Relaxed structures: Cmcm CrB(010) on Pm-3m RuAl(100)

1 cell of CrB(010) on 1 of RuAl(100), with [100] along [010]; the film is strained by +2.8% and +2.5% in the plane and −1.0% along its normal. The learned potential PET-MAD placed the film on the substrate, for up to three pairs of terminations. DFT then relaxed up to 6 Å on each side of the interface, with the rest of the substrate held and the rest of the film rigid, and the same atoms of each slab alone.

The interface (4 Al, 6 B, 6 Cr and 4 Ru atoms), relaxed in r2SCAN+rVV10:
20
Lattice="2.9786 0 0 0 2.9786 0 0 0 34.56" pbc="T T F"
Al 1.49 1.49 6.503
Ru 0.001 2.977 7.769
Al 1.49 1.489 9.326
Ru 0 2.978 10.775
Al 1.489 1.489 12.264
Ru 2.978 2.978 13.764
Al 1.489 1.488 15.207
Ru 2.978 2.978 16.749
Cr 1.488 1.488 18.325
B 2.978 2.977 18.982
B 2.978 1.488 19.953
Cr 1.488 2.978 20.543
Cr 2.977 1.488 22.188
B 1.488 2.977 22.782
B 1.488 1.488 23.793
Cr 0 2.978 24.396
Cr 1.489 1.488 26.006
B 2.977 2.978 26.62
B 0 1.489 27.701
Cr 1.489 2.978 28.111

The strained slab of Cmcm CrB(010) alone (6 B and 6 Cr atoms), relaxed in r2SCAN+rVV10:
12
Lattice="2.9786 0 0 0 2.9786 0 0 0 23.04" pbc="T T F"
Cr 1.484 1.486 6.721
B 2.974 2.976 7.084
B 2.974 1.487 8.172
Cr 1.484 2.976 8.803
Cr 2.974 1.486 10.412
B 1.484 2.976 11.016
B 1.484 1.486 12.027
Cr 2.975 2.977 12.63
Cr 1.486 1.486 14.24
B 2.973 2.976 14.854
B 2.975 1.487 15.935
Cr 1.486 2.976 16.345

The interface (4 Al, 6 B, 6 Cr and 4 Ru atoms), relaxed in r2SCAN+rVV10:
20
Lattice="2.9786 0 0 0 2.9786 0 0 0 35.84" pbc="T T F"
Al 1.49 1.49 6.912
Ru 0.001 2.977 8.178
Al 1.49 1.489 9.735
Ru 0 2.978 11.185
Al 1.489 1.489 12.693
Ru 2.978 0 14.197
Al 1.488 1.489 15.638
Ru 2.978 2.978 17.16
B 1.488 2.978 18.692
Cr 2.977 1.489 19.329
Cr 1.488 2.978 20.886
B 2.977 1.489 21.518
B 2.977 2.978 22.519
Cr 1.487 1.489 23.12
Cr 2.977 2.978 24.755
B 1.487 1.489 25.354
B 1.486 2.978 26.413
Cr 2.978 1.488 26.939
Cr 1.487 0 28.672
B 2.976 1.489 28.997

The strained slab of Cmcm CrB(010) alone (6 B and 6 Cr atoms), relaxed in r2SCAN+rVV10:
12
Lattice="2.9786 0 0 0 2.9786 0 0 0 24" pbc="T T F"
B 1.486 2.977 6.896
Cr 2.976 1.487 7.293
Cr 1.487 2.976 8.983
B 2.976 1.487 9.558
B 2.976 2.976 10.575
Cr 1.487 1.487 11.185
Cr 2.977 2.976 12.809
B 1.487 1.487 13.408
B 1.486 2.976 14.467
Cr 2.977 1.486 14.993
Cr 1.487 2.977 16.726
B 2.976 1.487 17.051
